Relaxed structures from a DFT study of interstitial H in amorphous In-Ga oxide (In:Ga = 2:1)

They can include metastable forms and reference structures, such as a clean host or a free molecule. Learned potentials proposed many of the starting structures, and made any amorphous part.

A periodic cell (Ga24HIn48O108, charge -1), relaxed in HSE06:
181
Lattice="13.2072 0 0 0 13.2072 0 0 0 13.2072" pbc="T T T"
O 12.894 0.805 0.13
Ga 12.583 7.601 0.138
Ga 1.512 0.33 0.273
O 4.804 7.547 0.275
In 5.479 5.485 0.408
O 0.683 8.939 0.381
O 9.84 11.336 0.449
O 12.589 3.858 0.462
In 1.594 5.083 0.527
O 3.669 4.174 0.629
O 6.378 9.867 0.938
In 7.878 11.257 1.049
In 11.252 12.853 1.013
O 9.95 1.244 1.148
Ga 10.952 4.802 1.054
In 7.389 3.6 1.378
Ga 3.581 11.219 1.417
O 11.906 6.408 1.485
O 2.218 6.867 1.536
O 1.812 11.974 1.466
O 9.062 4.966 1.646
O 5.127 1.686 1.704
In 0.176 10.544 1.669
O 8.667 7.763 1.818
O 3.56 9.422 1.848
O 1.738 1.357 1.943
H 7.798 0.434 2.173
In 13.07 2.656 2.192
In 3.369 2.839 2.213
In 5.558 8.63 2.273
O 1.432 4.061 2.372
O 7.296 12.904 2.549
O 12.018 11.716 2.582
O 11.279 3.82 2.742
O 5.945 6.707 2.9
O 8.75 10.639 2.894
Ga 9.372 8.98 2.98
O 4.005 12.141 3.036
O 11.952 1.184 3.063
In 10.017 2.029 3.139
O 7.999 2.606 3.144
In 8.116 6.173 3.104
Ga 2.342 0.033 3.168
Ga 11.661 6.843 3.199
In 2.394 8.23 3.227
O 0.674 9.316 3.237
O 11.141 8.606 3.331
In 5.524 0.675 3.44
O 3.711 4.09 3.924
O 3.474 1.352 3.967
O 6.105 9.744 4
In 1.54 5.131 4.18
O 10.197 6.056 4.191
O 12.919 6.221 4.339
In 8.219 11.939 4.377
O 1.114 12.759 4.447
In 12.11 12.808 4.41
O 9.738 0.121 4.474
In 4.933 5.74 4.457
O 3 6.675 4.475
O 8.51 8.136 4.501
O 3.276 9.538 4.71
O 0.116 3.461 4.778
O 7.144 5.255 4.846
In 12.581 9.323 4.803
In 11.441 4.384 4.896
In 4.701 11.072 4.889
O 5.925 2.092 5.004
O 6.328 12.661 5.074
O 9.937 2.918 5.237
In 7.777 3.174 5.222
O 11.63 11.002 5.408
Ga 9.868 7.348 5.503
Ga 7.051 9.094 5.457
In 3.971 2.776 5.577
O 0.873 8.356 5.963
O 8.279 10.466 5.973
O 11.317 8.214 6.143
In 1.93 0.149 6.225
O 3.824 12.59 6.16
O 12.002 0.574 6.309
O 6.369 7.608 6.325
Ga 2.524 9.075 6.272
In 9.942 0.894 6.441
O 4.528 4.837 6.394
O 1.419 5.115 6.419
Ga 6.173 0.819 6.517
O 2.164 2.195 6.472
Ga 0.763 3.351 6.486
Ga 7.288 5.962 6.74
O 7.928 1.477 6.789
O 5.562 10.273 6.766
O 11.754 5.258 6.932
O 9.029 6.548 6.893
In 12.986 6.96 7.021
In 10.567 10.484 7.084
O 7.514 4.062 7.186
O 2.197 10.592 7.264
O 4.929 2.051 7.403
In 2.967 6.016 7.39
O 3.576 8.023 7.466
O 9.488 12.207 7.692
In 7.486 11.316 7.84
O 12.888 2.953 7.894
In 4.133 11.5 7.925
O 6.022 12.822 8.012
O 0.985 12.996 8.023
In 5.46 4.112 8.222
O 12.424 10.242 8.165
In 5.6 8.454 8.253
Ga 0.755 11.195 8.328
In 12.453 0.979 8.355
O 10.287 1.648 8.425
O 6.48 6.062 8.463
O 10.059 9.055 8.528
Ga 11.85 4.325 8.556
O 1.375 7.075 8.565
In 8.478 2.779 8.668
In 9.973 6.821 8.668
O 7.323 9.456 8.72
O 11.961 7.263 8.948
O 3.836 5.242 9.061
O 10.122 4.604 9.226
O 4.235 9.931 9.323
In 5.004 1.134 9.39
In 2.503 8.761 9.391
O 6.429 2.749 9.489
Ga 11.778 9.162 9.565
O 3.45 12.715 9.578
O 11.901 12.745 9.737
O 1.492 10.498 9.829
In 9.815 13.127 9.838
O 12.774 4.771 10.083
O 8.272 11.715 10.074
O 3.503 2.403 10.185
In 8.745 9.479 10.215
In 0.4 6.654 10.425
O 8.909 7.214 10.357
O 5.448 7.577 10.383
O 0.152 1.647 10.535
O 8.507 1.556 10.526
In 7.096 6.177 10.491
In 2.151 0.892 10.588
Ga 4.07 6.288 10.559
O 8.03 4.333 10.806
O 10.692 10.164 10.769
O 13.034 8.664 10.877
O 2.616 7.335 11.021
O 5.574 13.147 10.99
Ga 9.86 4.483 11.146
In 4.11 11.27 11.147
Ga 7.13 2.709 11.324
O 6.024 10.465 11.333
Ga 7.002 12.041 11.347
Ga 12.503 0.178 11.465
O 4.778 5.012 11.621
O 10.794 3.004 11.678
In 12.99 3.399 11.663
O 1.077 12.57 11.707
In 0.77 10.376 11.774
O 10.631 0.216 11.886
Ga 3.687 3.331 11.908
O 1.83 3.93 11.985
O 5.475 2.53 12.167
O 2.808 9.974 12.172
O 8.388 9.2 12.25
In 6.276 8.688 12.352
Ga 9.696 1.71 12.526
O 10.325 5.594 12.54
O 0.358 6.336 12.483
O 2.905 1.227 12.601
O 7.157 6.671 12.557
Ga 10.761 10.203 12.589
O 8.11 2.584 12.931
In 9.155 7.316 12.98
O 12.393 11.113 12.983
O 7.228 12.771 13
In 5.228 0.668 13.057
O 10.98 8.453 13.148
In 2.781 8.172 13.202
O 4.293 12.028 13.202
